Relaxed crystal structures

Ta24B6Te47S (Pm), no spin, relaxed in r2SCAN+rVV10:
{"group": "Pm", "cell": {"a": 11.27, "b": 10.799, "c": 16.825, "beta": 89.94}, "sites": [["Ta", "1a", 0.1614, 0, 0.0746], ["Ta", "1a", 0.8391, 0, 0.9256], ["Ta", "1a", 0.6609, 0, 0.4256], ["Ta", "1a", 0.3368, 0, 0.5734], ["Ta", "2c", 0.1606, 0.3334, 0.0747], ["Ta", "2c", 0.8379, 0.3319, 0.9257], ["Ta", "2c", 0.6624, 0.3336, 0.4255], ["Ta", "2c", 0.34, 0.338, 0.5743], ["Ta", "1b", 0.0741, 0.5, 0.9289], ["Ta", "1b", 0.9241, 0.5, 0.071], ["Ta", "1b", 0.5782, 0.5, 0.5719], ["Ta", "1b", 0.4263, 0.5, 0.4313], ["Ta", "2c", 0.0754, 0.1664, 0.9287], ["Ta", "2c", 0.9247, 0.1663, 0.0711], ["Ta", "2c", 0.5744, 0.1668, 0.5712], ["Ta", "2c", 0.4243, 0.168, 0.4292], ["B", "1a", 0.0004, 0, 0], ["B", "1a", 0.4991, 0, 0.4999], ["B", "2c", -0.0005, 0.3331, 0], ["B", "2c", 0.5018, 0.3335, 0.5005], ["Te", "1a", 0.1185, 0, 0.6716], ["Te", "1a", 0.8791, 0, 0.3283], ["Te", "1a", 0.621, 0, 0.8285], ["Te", "1a", 0.3783, 0, 0.173], ["Te", "2c", 0.1205, 0.3432, 0.6711], ["Te", "2c", 0.8798, 0.3303, 0.3278], ["Te", "2c", 0.6204, 0.3188, 0.8283], ["Te", "2c", 0.3771, 0.3333, 0.1738], ["Te", "1a", 0.2046, 0, 0.8271], ["Te", "1a", 0.7948, 0, 0.1725], ["Te", "1a", 0.7047, 0, 0.6717], ["Te", "1a", 0.294, 0, 0.3288], ["Te", "2c", 0.2046, 0.3344, 0.8274], ["Te", "2c", 0.7945, 0.3331, 0.1723], ["Te", "2c", 0.7058, 0.3316, 0.6725], ["Te", "2c", 0.2929, 0.3341, 0.3295], ["Te", "1b", 0.0895, 0.5, 0.1904], ["Te", "1b", 0.9061, 0.5, 0.8102], ["Te", "1b", 0.5915, 0.5, 0.3096], ["Te", "1b", 0.4141, 0.5, 0.6923], ["Te", "2c", 0.0903, 0.1665, 0.1904], ["Te", "2c", 0.9101, 0.1661, 0.8096], ["Te", "2c", 0.5904, 0.1668, 0.3099], ["Te", "2c", 0.4066, 0.1665, 0.6897], ["S", "1b", 0.2317, 0.5, 0.5018], ["Te", "1b", 0.8095, 0.5, 0.5063], ["Te", "1b", 0.692, 0.5, 0.006], ["Te", "1b", 0.3066, 0.5, 0.9936], ["Te", "2c", 0.1921, 0.172, 0.4943], ["Te", "2c", 0.8071, 0.1662, 0.5068], ["Te", "2c", 0.6923, 0.1656, 0.0075], ["Te", "2c", 0.3073, 0.167, 0.9934]]}

Ta24B6OTe47 (Pm), no spin, relaxed in r2SCAN+rVV10:
{"group": "Pm", "cell": {"a": 11.295, "b": 10.763, "c": 16.813, "beta": 89.94}, "sites": [["Ta", "1a", 0.1614, 0, 0.0746], ["Ta", "1a", 0.8398, 0, 0.9254], ["Ta", "1a", 0.6601, 0, 0.4261], ["Ta", "1a", 0.3355, 0, 0.5726], ["Ta", "2c", 0.1597, 0.3339, 0.0757], ["Ta", "2c", 0.8381, 0.3318, 0.9263], ["Ta", "2c", 0.663, 0.3341, 0.4257], ["Ta", "2c", 0.3409, 0.3453, 0.5715], ["Ta", "1b", 0.0751, 0.5, 0.9286], ["Ta", "1b", 0.9236, 0.5, 0.0712], ["Ta", "1b", 0.5832, 0.5, 0.5726], ["Ta", "1b", 0.428, 0.5, 0.435], ["Ta", "2c", 0.076, 0.1671, 0.928], ["Ta", "2c", 0.9252, 0.1665, 0.0713], ["Ta", "2c", 0.5736, 0.166, 0.5713], ["Ta", "2c", 0.4236, 0.169, 0.4294], ["B", "1a", 0.0011, 0, -0.0002], ["B", "1a", 0.498, 0, 0.4998], ["B", "2c", -0.0002, 0.3332, 0], ["B", "2c", 0.5042, 0.3336, 0.5011], ["Te", "1a", 0.1158, 0, 0.671], ["Te", "1a", 0.8785, 0, 0.3288], ["Te", "1a", 0.6205, 0, 0.8293], ["Te", "1a", 0.3784, 0, 0.1728], ["Te", "2c", 0.1188, 0.36, 0.6674], ["Te", "2c", 0.8796, 0.3322, 0.3276], ["Te", "2c", 0.6213, 0.32, 0.8288], ["Te", "2c", 0.375, 0.34, 0.1749], ["Te", "1a", 0.2044, 0, 0.8263], ["Te", "1a", 0.7952, 0, 0.1729], ["Te", "1a", 0.7033, 0, 0.6728], ["Te", "1a", 0.2945, 0, 0.3287], ["Te", "2c", 0.2049, 0.3355, 0.828], ["Te", "2c", 0.7938, 0.3332, 0.1724], ["Te", "2c", 0.7072, 0.3301, 0.6732], ["Te", "2c", 0.2908, 0.3348, 0.3315], ["Te", "1b", 0.0875, 0.5, 0.1913], ["Te", "1b", 0.9064, 0.5, 0.8108], ["Te", "1b", 0.5904, 0.5, 0.31], ["Te", "1b", 0.4193, 0.5, 0.693], ["Te", "2c", 0.0903, 0.1663, 0.191], ["Te", "2c", 0.9109, 0.1666, 0.8093], ["Te", "2c", 0.5893, 0.1671, 0.3101], ["Te", "2c", 0.4032, 0.1687, 0.6883], ["O", "1b", 0.2797, 0.5, 0.5143], ["Te", "1b", 0.812, 0.5, 0.506], ["Te", "1b", 0.692, 0.5, 0.0066], ["Te", "1b", 0.3064, 0.5, 0.9935], ["Te", "2c", 0.1916, 0.1771, 0.4942], ["Te", "2c", 0.8065, 0.1658, 0.5074], ["Te", "2c", 0.693, 0.1652, 0.008], ["Te", "2c", 0.3068, 0.1682, 0.9932]]}

Ta24B6OTe47 (Pm), no spin, relaxed in r2SCAN+rVV10:
{"group": "Pm", "cell": {"a": 11.175, "b": 10.777, "c": 16.904, "beta": 90.1}, "sites": [["Ta", "1a", 0.1614, 0, 0.0746], ["Ta", "1a", 0.8358, 0, 0.9254], ["Ta", "1a", 0.6612, 0, 0.4272], ["Ta", "1a", 0.3373, 0, 0.5766], ["Ta", "2c", 0.1616, 0.3327, 0.0754], ["Ta", "2c", 0.8353, 0.3338, 0.9268], ["Ta", "2c", 0.662, 0.3342, 0.4262], ["Ta", "2c", 0.3424, 0.3449, 0.5761], ["Ta", "1b", 0.0755, 0.5, 0.9309], ["Ta", "1b", 0.9231, 0.5, 0.072], ["Ta", "1b", 0.5643, 0.5, 0.5699], ["Ta", "1b", 0.4238, 0.5, 0.4253], ["Ta", "2c", 0.0748, 0.167, 0.9294], ["Ta", "2c", 0.9231, 0.166, 0.0713], ["Ta", "2c", 0.5728, 0.1679, 0.5725], ["Ta", "2c", 0.4233, 0.1657, 0.4301], ["B", "1a", -0.0013, 0, -0.0001], ["B", "1a", 0.4986, 0, 0.5017], ["B", "2c", -0.0014, 0.3332, 0.001], ["B", "2c", 0.499, 0.3333, 0.4984], ["Te", "1a", 0.1168, 0, 0.6741], ["Te", "1a", 0.8801, 0, 0.3284], ["Te", "1a", 0.6157, 0, 0.828], ["Te", "1a", 0.379, 0, 0.1744], ["Te", "2c", 0.1263, 0.3575, 0.675], ["Te", "2c", 0.8812, 0.3345, 0.3283], ["Te", "2c", 0.6143, 0.3403, 0.8292], ["Te", "2c", 0.3813, 0.3304, 0.1725], ["Te", "1a", 0.2042, 0, 0.8284], ["Te", "1a", 0.7927, 0, 0.1732], ["Te", "1a", 0.7029, 0, 0.6737], ["Te", "1a", 0.2908, 0, 0.3294], ["Te", "2c", 0.2101, 0.3362, 0.8316], ["Te", "2c", 0.7937, 0.3328, 0.1733], ["Te", "2c", 0.6988, 0.3366, 0.6743], ["Te", "2c", 0.2938, 0.3315, 0.327], ["Te", "1b", 0.0915, 0.5, 0.1905], ["Te", "1b", 0.9079, 0.5, 0.8121], ["Te", "1b", 0.5927, 0.5, 0.3092], ["O", "1b", 0.4034, 0.5, 0.6339], ["Te", "2c", 0.0901, 0.1662, 0.1902], ["Te", "2c", 0.9072, 0.168, 0.8106], ["Te", "2c", 0.5906, 0.1663, 0.3114], ["Te", "2c", 0.405, 0.1737, 0.6906], ["Te", "1b", 0.1898, 0.5, 0.4887], ["Te", "1b", 0.8068, 0.5, 0.5093], ["Te", "1b", 0.6887, 0.5, 0.0089], ["Te", "1b", 0.3097, 0.5, 0.9958], ["Te", "2c", 0.1922, 0.17, 0.4973], ["Te", "2c", 0.8072, 0.1673, 0.5088], ["Te", "2c", 0.6889, 0.1664, 0.0074], ["Te", "2c", 0.3088, 0.1665, 0.994]]}
